Relaxed surfaces of Mo18S47Tc4Nb3 (P31m)

Miller indices refer to the conventional cell with roughly a = 11.0 Å, c = 12.3 Å. A slab's termination, or an adsorbate's site, needn't be the most stable one. Unless it was free, the lattice is the bulk crystal's, which may come from another functional.

A (0001) slab (18 Mo, 3 Nb, 47 S and 4 Tc atoms, net moment 3 μB), relaxed in r2SCAN+rVV10 with the first 24 atoms held:
72
Lattice="11.0058 0 0 -5.5029 9.5313 0 0 0 24.0569" pbc="T T F"
S 1.809 0 10.503
S 7.331 0 10.506
S -0.904 1.566 10.503
S 4.584 1.591 10.506
S 1.838 3.183 10.506
S 7.336 3.175 10.506
S -0.915 4.765 10.506
S 4.588 4.766 10.506
S -3.665 6.349 10.506
S 1.833 6.357 10.506
S -0.919 7.941 10.506
S 4.599 7.965 10.503
Tc 0 0 13.108
S 5.48 0 13.512
S 2.705 1.533 13.521
S 8.326 1.576 13.521
S -0.025 3.109 13.521
S 5.503 3.177 13.534
S -2.74 4.746 13.512
S 2.763 4.785 13.512
S 0 6.354 13.534
S 5.478 6.422 13.521
S -2.798 7.998 13.521
S 2.823 7.955 13.521
S 1.845 0 7.389
S 7.334 0 7.397
S -0.922 1.598 7.389
S 4.583 1.59 7.397
S 1.836 3.18 7.397
S 7.338 3.174 7.397
S -0.915 4.764 7.397
S 4.588 4.768 7.397
S -3.667 6.351 7.397
S 1.835 6.357 7.397
S -0.92 7.942 7.397
S 4.581 7.934 7.389
Mo 0 0 8.918
Mo 5.503 3.177 8.949
Mo 0 6.354 8.949
Mo 5.499 0 8.951
Mo 2.749 1.592 8.953
Mo 8.253 1.585 8.953
Mo 0.004 3.177 8.953
Mo -2.749 4.762 8.951
Mo 2.754 4.769 8.951
Mo 5.507 6.355 8.953
Mo -2.754 7.94 8.953
Mo 2.75 7.947 8.953
Tc 1.844 0 15.108
Nb 7.351 0 15.094
Tc -0.922 1.597 15.108
Mo 4.572 1.588 15.078
Nb 1.827 3.165 15.094
Mo 7.345 3.165 15.078
Mo -0.91 4.753 15.078
Mo 4.592 4.778 15.078
Nb -3.676 6.366 15.094
Mo 1.842 6.366 15.078
Mo -0.931 7.943 15.078
Tc 4.581 7.934 15.108
S 0 0 16.535
S 5.503 3.177 16.62
S 0 6.354 16.62
S 5.47 0 16.657
S 2.758 1.549 16.668
S 8.286 1.614 16.668
S -0.038 3.163 16.668
S -2.735 4.737 16.657
S 2.768 4.794 16.657
S 5.465 6.369 16.668
S 2.783 7.917 16.668
S -2.745 7.983 16.668

A (0001) slab (18 Mo, 3 Nb, 47 S and 4 Tc atoms, net moment 3 μB), relaxed in r2SCAN+rVV10 with the first 24 atoms held:
72
Lattice="11.0058 0 0 -5.5029 9.5313 0 0 0 24.5306" pbc="T T F"
S 0 0 10.821
S 5.471 0 10.938
S 2.758 1.551 10.949
S 8.284 1.613 10.949
S -0.036 3.164 10.949
S 5.503 3.177 10.904
S -2.735 4.738 10.938
S 2.768 4.794 10.938
S 0 6.354 10.904
S 5.467 6.368 10.949
S 2.781 7.918 10.949
S -2.745 7.981 10.949
S 1.843 0 14.024
S 7.333 0 14.031
S -0.921 1.596 14.024
S 4.583 1.59 14.031
S 1.836 3.18 14.031
S 7.337 3.174 14.031
S -0.914 4.764 14.031
S 4.589 4.767 14.031
S -3.667 6.351 14.031
S 1.834 6.358 14.031
S -0.92 7.941 14.031
S 4.582 7.936 14.024
Tc 0 0 7.542
S 5.484 0 7.788
S 2.695 1.526 7.792
S 8.337 1.571 7.792
S -0.026 3.097 7.792
S 5.503 3.177 7.807
S -2.742 4.749 7.788
S 2.761 4.782 7.788
S 0 6.354 7.807
S 5.477 6.434 7.792
S -2.808 8.005 7.792
S 2.834 7.961 7.792
Tc 1.864 0 9.407
Nb 7.356 0 9.37
Tc -0.932 1.615 9.407
Mo 4.571 1.59 9.353
Nb 1.825 3.161 9.37
Mo 7.343 3.164 9.353
Mo -0.909 4.754 9.353
Mo 4.594 4.777 9.353
Nb -3.678 6.37 9.37
Mo 1.84 6.367 9.353
Mo -0.931 7.942 9.353
Tc 4.571 7.917 9.407
Mo 0 0 15.577
Mo 5.5 0 15.586
Mo 2.751 1.589 15.584
Mo 8.254 1.588 15.584
Mo 0.001 3.177 15.584
Mo 5.503 3.177 15.587
Mo -2.75 4.764 15.586
Mo 2.753 4.768 15.586
Mo 0 6.354 15.587
Mo 5.504 6.354 15.584
Mo -2.752 7.942 15.584
Mo 2.751 7.943 15.584
S 1.831 0 17.135
S 7.336 0 17.139
S -0.916 1.586 17.135
S 4.584 1.588 17.14
S 1.835 3.178 17.139
S 7.338 3.176 17.14
S -0.916 4.764 17.14
S 4.587 4.767 17.14
S -3.668 6.353 17.139
S 1.835 6.356 17.14
S -0.919 7.943 17.14
S 4.587 7.946 17.135
